Relaxed structures from a DFT study of B on Si's site at the perfect screw dislocation in Si (Fd-3m)

They can include metastable forms and reference structures, such as a clean host or a free molecule. Learned potentials proposed many of the starting structures, and made any amorphous part.

The defect in the dipole's cell (BSi575, charge -1), relaxed in r2SCAN:
576
Lattice="20.3435 -18.8596 1.9249 19.8426 18.8596 -1.9245 0 0 15.3992" pbc="T T T"
Si 28.891 9.809 -0.956
Si 13.284 8.97 -0.687
Si 26.655 9.071 -0.733
Si 13.279 6.615 -0.624
Si 15.5 9.786 -0.55
Si 24.407 13.009 -0.574
Si 17.76 5.883 -0.459
Si 24.438 5.926 -0.53
Si 19.969 9.044 -0.491
Si 22.192 9.847 -0.534
Si 15.485 12.144 -0.517
Si 22.183 12.205 -0.483
Si 19.98 6.687 -0.448
Si 17.707 12.943 -0.443
Si 17.791 3.528 -0.319
Si 17.682 15.3 -0.312
Si 19.897 16.104 -0.291
Si 13.57 -0.452 0.049
Si 15.735 0.366 -0.028
Si 39.053 0.382 0.009
Si 19.847 18.456 -0.046
Si 5.593 0.441 0.08
Si 28.799 0.52 0.287
Si 24.657 -3.502 0.397
Si 13.504 -2.812 0.359
Si 5.485 2.787 0.358
Si 34.521 3.457 0.389
Si 26.881 -2.698 0.543
Si 32.316 2.604 0.523
Si 11.318 -3.703 0.643
Si 7.717 3.512 0.607
Si 11.306 -6.023 0.718
Si 7.712 5.888 0.703
Si 29.179 -6.634 0.845
Si 30.019 6.659 0.845
Si 29.16 -9.007 0.92
Si 30.023 9.02 0.92
Si 9.054 -6.69 1.043
Si 9.925 6.66 1.05
Si 9.93 9.025 0.971
Si 31.395 -5.834 1.196
Si 27.756 3.677 1.245
Si 27.765 5.997 1.171
Si 12.163 9.771 1.193
Si 25.545 9.848 1.24
Si 31.614 -3.446 1.331
Si 14.408 5.849 1.348
Si 25.542 12.213 1.301
Si 6.758 -2.666 1.378
Si 12.204 2.68 1.351
Si 16.629 6.654 1.442
Si 23.323 6.708 1.406
Si 16.619 9.012 1.39
Si 23.316 9.066 1.374
Si 18.841 9.813 1.433
Si 14.361 12.987 1.369
Si 4.537 -3.487 1.5
B 33.578 -2.801 1.533
Si 25.569 2.792 1.531
Si 14.425 3.49 1.494
Si 21.103 5.906 1.484
Si 18.828 12.169 1.473
Si 21.048 12.97 1.466
Si 10.285 -0.55 1.603
Si 18.915 2.739 1.64
Si 21.128 3.549 1.617
Si 21.017 15.324 1.604
Si 33.49 -0.733 1.758
Si 25.509 0.433 1.842
Si 23.343 -0.381 1.919
Si 35.648 0.302 1.901
Si 2.193 0.415 1.906
Si 12.404 0.355 1.883
Si 18.99 0.388 1.905
Si 16.783 -0.43 1.955
Si 6.673 -0.339 2.027
Si 19.153 -16.128 2.18
Si 21.364 -15.308 2.202
Si 21.286 -3.538 2.21
Si 16.833 -2.784 2.186
Si 21.347 -12.952 2.332
Si 19.091 -6.702 2.339
Si 21.309 -5.893 2.35
Si 14.62 -3.59 2.29
Si 23.499 -2.724 2.257
Si 35.634 2.657 2.258
Si 4.359 3.575 2.284
Si 16.879 -12.227 2.372
Si 23.566 -12.146 2.408
Si 16.875 -9.867 2.423
Si 23.569 -9.788 2.44
Si 19.097 -9.059 2.381
Si 14.632 -5.946 2.42
Si 14.657 -13.038 2.462
Si 25.8 -6.623 2.515
Si 10.152 -2.775 2.511
Si 12.414 -9.095 2.621
Si 25.789 -8.978 2.578
Si 12.417 -6.745 2.629
Si 28.083 -3.489 2.572
Si 31.162 3.466 2.552
Si 28.037 -5.855 2.703
Si 8.813 2.87 2.655
Si 31.155 5.833 2.695
Si 28.819 0.55 2.809
Si 8.708 0.563 2.93
Si 28.893 9.823 2.899
Si 7.933 -5.87 3.035
Si 11.059 5.855 3.043
Si 32.516 -6.739 3.102
Si 28.913 2.857 3.082
Si 26.662 9.07 3.145
Si 7.943 -3.5 3.154
Si 34.577 -3.496 3.227
Si 30.305 -2.771 3.193
Si 11.061 3.488 3.183
Si 13.284 6.643 3.232
Si 26.663 6.712 3.156
Si 13.276 9.006 3.166
Si 24.439 5.931 3.329
Si 15.494 9.813 3.289
Si 22.188 9.84 3.314
Si 15.476 12.178 3.307
Si 24.404 12.998 3.265
Si 17.754 5.875 3.389
Si 19.975 6.681 3.398
Si 19.965 9.038 3.355
Si 22.181 12.198 3.363
Si 17.704 12.95 3.405
Si 36.841 -2.796 3.521
Si 3.385 -2.719 3.483
Si 15.564 2.701 3.476
Si 17.78 3.518 3.527
Si 24.458 3.576 3.455
Si 17.647 15.304 3.511
Si 22.246 2.769 3.564
Si 19.872 16.106 3.553
Si 26.781 -0.342 3.713
Si 3.238 -0.378 3.821
Si 36.866 -0.444 3.767
Si 32.531 0.286 3.786
Si 15.607 0.358 3.83
Si 22.295 0.418 3.831
Si 39.07 0.378 3.831
Si 19.823 18.456 3.825
Si 13.381 -0.459 3.931
Si 20.104 -0.4 3.86
Si 5.404 0.436 3.899
Si 22.492 -16.094 4.099
Si 18.011 -15.37 4.136
Si 17.955 -3.569 4.126
Si 20.167 -2.753 4.105
Si 30.4 -0.564 4.134
Si 24.659 -3.485 4.239
Si 13.49 -2.804 4.209
Si 5.471 2.795 4.209
Si 34.515 3.468 4.241
Si 17.998 -13.007 4.275
Si 24.688 -12.93 4.335
Si 20.22 -12.189 4.266
Si 20.219 -9.829 4.307
Si 22.443 -9.019 4.35
Si 15.756 -6.729 4.332
Si 22.442 -6.658 4.299
Si 17.974 -5.925 4.257
Si 13.539 -12.25 4.432
Si 15.757 -9.087 4.363
Si 24.667 -5.849 4.395
Si 26.887 -2.668 4.352
Si 32.31 2.622 4.362
Si 26.91 -12.147 4.506
Si 13.539 -9.895 4.499
Si 26.914 -9.791 4.52
Si 11.257 -3.528 4.458
Si 7.656 3.687 4.494
Si 11.265 -5.904 4.554
Si 7.67 6.006 4.569
Si 29.154 -6.679 4.694
Si 30.022 6.644 4.685
Si 29.142 -9.037 4.766
Si 9.93 9.031 4.824
Si 30.02 9.008 4.763
Si 9.049 -6.672 4.901
Si 9.922 6.672 4.896
Si 31.406 -6.014 5.015
Si 27.805 5.879 5.033
Si 31.418 -3.693 5.092
Si 27.817 3.504 5.129
Si 12.159 9.784 5.07
Si 25.529 9.871 5.089
Si 6.767 -2.697 5.199
Si 12.214 2.652 5.228
Si 14.408 5.838 5.195
Si 16.616 9.02 5.231
Si 23.309 9.068 5.225
Si 25.527 12.226 5.155
Si 4.544 -3.503 5.338
Si 33.612 -2.817 5.311
Si 14.433 3.474 5.347
Si 21.095 5.91 5.333
Si 16.627 6.657 5.287
Si 23.314 6.711 5.257
Si 18.843 9.813 5.279
Si 18.832 12.171 5.318
Si 14.38 12.924 5.251
Si 21.054 12.974 5.311
Si 25.583 2.784 5.38
Si 21.017 15.331 5.442
Si 8.689 0.533 5.452
Si 18.906 2.742 5.487
Si 21.119 3.555 5.464
Si 33.654 -0.466 5.67
Si 6.57 -0.372 5.732
Si 18.97 0.388 5.732
Si 25.696 0.44 5.658
Si 16.78 -0.433 5.759
Si 23.469 -0.373 5.76
Si 35.821 0.349 5.754
Si 2.188 0.412 5.804
Si 12.301 0.325 5.877
Si 19.159 -16.132 6.021
Si 21.371 -15.318 6.045
Si 16.828 -2.784 6.027
Si 14.616 -3.595 6.135
Si 21.299 -3.529 6.061
Si 23.519 -2.716 6.11
Si 35.672 2.69 6.099
Si 4.354 3.573 6.139
Si 21.352 -12.961 6.179
Si 16.879 -12.221 6.223
Si 19.099 -9.054 6.232
Si 19.095 -6.696 6.191
Si 21.316 -5.886 6.201
Si 14.658 -13.031 6.32
Si 23.571 -12.155 6.257
Si 16.877 -9.862 6.274
Si 23.567 -9.798 6.289
Si 14.632 -5.95 6.26
Si 12.408 -9.094 6.443
Si 25.794 -9.013 6.422
Si 12.408 -6.736 6.431
Si 25.791 -6.65 6.359
Si 28.019 -3.498 6.409
Si 8.821 2.756 6.361
Si 31.132 3.454 6.415
Si 28.016 -5.865 6.547
Si 10.161 -2.884 6.505
Si 31.137 5.829 6.545
Si 30.365 -0.58 6.653
Si 28.891 9.81 6.743
Si 10.266 -0.577 6.78
Si 7.915 -5.865 6.894
Si 30.266 -2.885 6.937
Si 11.042 5.85 6.887
Si 32.502 -6.72 7.007
Si 7.911 -3.499 7.034
Si 11.029 3.481 7.005
Si 26.654 6.722 6.958
Si 13.282 8.973 7.013
Si 26.655 9.071 6.966
Si 28.921 2.749 7.076
Si 13.279 6.617 7.076
Si 15.5 9.784 7.15
Si 24.405 13.009 7.127
Si 17.757 5.891 7.241
Si 24.438 5.926 7.169
Si 19.966 9.046 7.209
Si 22.189 9.848 7.166
Si 15.496 12.142 7.183
Si 22.179 12.207 7.217
Si 34.698 -3.583 7.275
Si 3.398 -2.721 7.322
Si 15.581 2.71 7.334
Si 24.453 3.571 7.299
Si 19.979 6.689 7.251
Si 17.716 12.937 7.257
Si 36.909 -2.786 7.407
Si 22.24 2.768 7.403
Si 17.789 3.533 7.381
Si 17.688 15.292 7.387
Si 19.9 16.104 7.409
Si 32.399 0.316 7.551
Si 22.292 0.414 7.635
Si 13.57 -0.451 7.749
Si 3.365 -0.377 7.678
Si 20.085 -0.401 7.685
Si 26.67 -0.373 7.708
Si 36.864 -0.436 7.674
Si 15.735 0.367 7.672
Si 39.054 0.383 7.705
Si 19.844 18.456 7.653
Si 5.591 0.44 7.78
Si 22.484 -16.094 7.959
Si 18.037 -15.345 7.98
Si 17.949 -3.565 7.973
Si 20.162 -2.753 7.95
Si 28.791 0.527 7.987
Si 18.012 -12.99 8.121
Si 20.229 -12.182 8.111
Si 22.441 -6.662 8.15
Si 17.968 -5.922 8.106
Si 24.651 -3.503 8.098
Si 13.504 -2.812 8.059
Si 5.484 2.785 8.057
Si 34.525 3.463 8.083
Si 24.689 -12.93 8.194
Si 20.224 -9.825 8.155
Si 15.751 -9.087 8.214
Si 22.445 -9.019 8.198
Si 15.747 -6.728 8.182
Si 24.664 -5.862 8.244
Si 26.872 -2.697 8.241
Si 32.307 2.639 8.205
Si 13.524 -12.241 8.283
Si 13.524 -9.874 8.346
Si 11.318 -3.703 8.342
Si 7.716 3.511 8.307
Si 26.904 -12.127 8.405
Si 26.91 -9.776 8.398
Si 11.306 -6.023 8.417
Si 7.71 5.886 8.404
Si 29.147 -6.666 8.543
Si 30.018 6.658 8.54
Si 29.145 -9.031 8.62
Si 30.023 9.019 8.617
Si 9.054 -6.69 8.742
Si 9.927 9.022 8.674
Si 9.925 6.657 8.751
Si 31.362 -5.898 8.89
Si 27.755 3.68 8.943
Si 27.765 5.999 8.87
Si 12.162 9.769 8.896
Si 25.544 9.848 8.94
Si 31.354 -3.523 8.987
Si 14.408 5.851 9.049
Si 25.541 12.213 9.001
Si 6.752 -2.667 9.079
Si 12.204 2.681 9.051
Si 16.627 6.661 9.144
Si 23.323 6.708 9.105
Si 16.615 9.022 9.1
Si 23.315 9.066 9.073
Si 18.84 9.814 9.135
Si 14.379 12.923 9.102
Si 4.528 -3.487 9.201
Si 33.587 -2.806 9.232
Si 25.569 2.792 9.23
Si 14.425 3.491 9.194
Si 21.102 5.907 9.183
Si 18.827 12.169 9.181
Si 21.046 12.971 9.168
Si 10.284 -0.549 9.302
Si 18.915 2.74 9.338
Si 21.128 3.549 9.316
Si 21.006 15.325 9.314
Si 33.472 -0.462 9.503
Si 25.506 0.433 9.543
Si 23.34 -0.381 9.619
Si 2.192 0.415 9.606
Si 12.404 0.355 9.583
Si 18.99 0.388 9.604
Si 35.697 0.354 9.606
Si 16.783 -0.43 9.654
Si 6.672 -0.34 9.727
Si 19.154 -16.125 9.877
Si 21.365 -15.307 9.9
Si 21.287 -3.538 9.911
Si 16.834 -2.784 9.885
Si 21.347 -12.952 10.031
Si 19.091 -6.7 10.038
Si 14.621 -3.59 9.989
Si 23.5 -2.723 9.961
Si 35.654 2.698 9.96
Si 4.359 3.575 9.984
Si 16.881 -12.224 10.07
Si 23.565 -12.147 10.108
Si 16.876 -9.865 10.122
Si 23.567 -9.789 10.141
Si 19.098 -9.058 10.08
Si 14.632 -5.946 10.118
Si 21.311 -5.893 10.05
Si 14.658 -13.032 10.16
Si 25.795 -6.625 10.217
Si 10.151 -2.775 10.21
Si 12.414 -9.096 10.32
Si 25.787 -8.981 10.279
Si 12.417 -6.746 10.328
Si 28.047 -3.493 10.289
Si 31.158 3.474 10.253
Si 28.033 -5.86 10.408
Si 8.812 2.869 10.355
Si 31.153 5.838 10.393
Si 28.81 0.556 10.508
Si 8.708 0.562 10.63
Si 28.895 9.819 10.6
Si 7.932 -5.871 10.735
Si 11.059 5.855 10.745
Si 32.508 -6.739 10.818
Si 28.909 2.862 10.783
Si 26.662 9.07 10.844
Si 7.941 -3.5 10.853
Si 30.255 -2.775 10.937
Si 11.06 3.487 10.883
Si 13.283 6.643 10.933
Si 26.664 6.712 10.857
Si 13.276 9.007 10.873
Si 24.439 5.931 11.028
Si 15.494 9.812 11.012
Si 22.189 9.84 11.014
Si 24.404 12.998 10.965
Si 17.754 5.875 11.089
Si 19.975 6.681 11.098
Si 19.966 9.038 11.057
Si 15.474 12.177 11.063
Si 22.181 12.198 11.065
Si 17.703 12.949 11.114
Si 34.7 -3.584 11.179
Si 3.378 -2.72 11.187
Si 15.564 2.7 11.175
Si 17.78 3.517 11.226
Si 24.458 3.576 11.155
Si 36.914 -2.787 11.256
Si 22.247 2.769 11.263
Si 17.647 15.302 11.268
Si 19.871 16.106 11.277
Si 26.777 -0.343 11.415
Si 3.236 -0.378 11.521
Si 36.868 -0.433 11.484
Si 15.607 0.357 11.529
Si 22.295 0.418 11.532
Si 39.075 0.382 11.534
Si 19.824 18.458 11.531
Si 13.381 -0.459 11.63
Si 20.104 -0.4 11.559
Si 32.501 0.345 11.554
Si 5.402 0.436 11.599
Si 22.492 -16.094 11.799
Si 18.028 -15.348 11.836
Si 17.955 -3.569 11.826
Si 20.166 -2.752 11.805
Si 30.382 -0.553 11.842
Si 13.49 -2.805 11.907
Si 5.471 2.796 11.91
Si 34.519 3.48 11.949
Si 18.006 -12.991 11.974
Si 24.688 -12.93 12.035
Si 20.227 -12.18 11.966
Si 20.223 -9.822 12.008
Si 15.756 -6.729 12.031
Si 22.445 -6.655 12
Si 17.975 -5.925 11.957
Si 24.656 -3.481 11.95
Si 13.54 -12.248 12.132
Si 15.757 -9.086 12.063
Si 22.446 -9.015 12.051
Si 24.669 -5.845 12.099
Si 26.883 -2.665 12.08
Si 32.299 2.668 12.087
Si 26.911 -12.146 12.207
Si 13.539 -9.894 12.199
Si 26.914 -9.79 12.221
Si 11.257 -3.529 12.156
Si 7.656 3.688 12.194
Si 11.265 -5.905 12.253
Si 7.671 6.008 12.27
Si 29.157 -6.677 12.4
Si 30.024 6.638 12.391
Si 29.143 -9.036 12.469
Si 9.934 9.034 12.526
Si 30.021 9.004 12.465
Si 9.05 -6.675 12.601
Si 9.922 6.675 12.597
Si 31.407 -6.011 12.734
Si 27.805 5.879 12.734
Si 31.42 -3.69 12.814
Si 27.816 3.504 12.832
Si 12.161 9.79 12.774
Si 25.53 9.871 12.788
Si 6.767 -2.698 12.898
Si 12.214 2.651 12.928
Si 14.408 5.836 12.895
Si 16.62 9.01 12.941
Si 23.31 9.067 12.925
Si 25.528 12.225 12.854
Si 4.544 -3.504 13.038
Si 14.433 3.473 13.046
Si 21.095 5.909 13.032
Si 16.629 6.649 12.99
Si 23.315 6.71 12.957
Si 18.844 9.812 12.982
Si 18.832 12.17 13.026
Si 14.362 12.996 12.987
Si 21.055 12.973 13.014
Si 33.607 -2.826 13.149
Si 25.583 2.784 13.081
Si 8.688 0.532 13.152
Si 18.907 2.74 13.185
Si 21.119 3.554 13.163
Si 21.027 15.331 13.152
Si 33.657 -0.463 13.392
Si 6.569 -0.373 13.432
Si 18.97 0.387 13.431
Si 25.696 0.439 13.361
Si 16.78 -0.434 13.458
Si 23.469 -0.372 13.461
Si 2.19 0.414 13.505
Si 35.824 0.352 13.472
Si 12.301 0.324 13.576
Si 19.162 -16.127 13.723
Si 21.374 -15.315 13.746
Si 16.826 -2.785 13.726
Si 14.615 -3.596 13.834
Si 21.295 -3.528 13.764
Si 23.513 -2.715 13.816
Si 35.673 2.692 13.805
Si 4.356 3.577 13.84
Si 21.354 -12.958 13.88
Si 16.882 -12.216 13.924
Si 19.1 -9.051 13.933
Si 19.095 -6.694 13.892
Si 21.316 -5.885 13.902
Si 14.661 -13.022 14.022
Si 23.574 -12.151 13.958
Si 16.878 -9.858 13.975
Si 23.571 -9.794 13.99
Si 14.631 -5.951 13.96
Si 12.408 -9.095 14.143
Si 25.798 -9.007 14.123
Si 12.408 -6.737 14.131
Si 25.799 -6.644 14.061
Si 28.066 -3.492 14.134
Si 8.821 2.756 14.061
Si 31.136 3.452 14.144
Si 10.162 -2.884 14.203
Si 28.026 -5.857 14.255
Si 31.141 5.827 14.257
Si 30.38 -0.593 14.361
Si 10.266 -0.578 14.479
Si 7.916 -5.866 14.593
Si 11.042 5.849 14.587
Si 32.511 -6.715 14.724
Si 7.913 -3.5 14.732
Si 30.331 -2.893 14.703
Si 11.029 3.481 14.705
Si 26.655 6.722 14.659
Si 28.921 2.744 14.777
Si 3.405 -2.721 15.024
Si 15.581 2.708 15.034
Si 24.453 3.571 14.999
Si 36.841 -2.792 15.14
Si 22.24 2.768 15.104
Si 34.572 -3.498 15.228
Si 32.413 0.267 15.296
Si 22.292 0.414 15.336
Si 3.368 -0.376 15.378
Si 20.084 -0.401 15.386
Si 26.676 -0.374 15.408
Si 36.867 -0.443 15.389
Si 22.487 -16.091 15.661
Si 18.038 -15.343 15.683
Si 17.946 -3.565 15.673
Si 20.158 -2.752 15.651
Si 18.013 -12.989 15.822
Si 20.23 -12.18 15.812
Si 22.442 -6.661 15.849
Si 17.967 -5.922 15.806
Si 24.693 -12.924 15.895
Si 20.225 -9.824 15.855
Si 15.751 -9.086 15.915
Si 22.446 -9.018 15.898
Si 15.747 -6.728 15.883
Si 24.666 -5.86 15.943
Si 13.526 -12.239 15.987
Si 13.524 -9.873 16.048
Si 26.91 -12.118 16.105
Si 26.922 -9.763 16.098
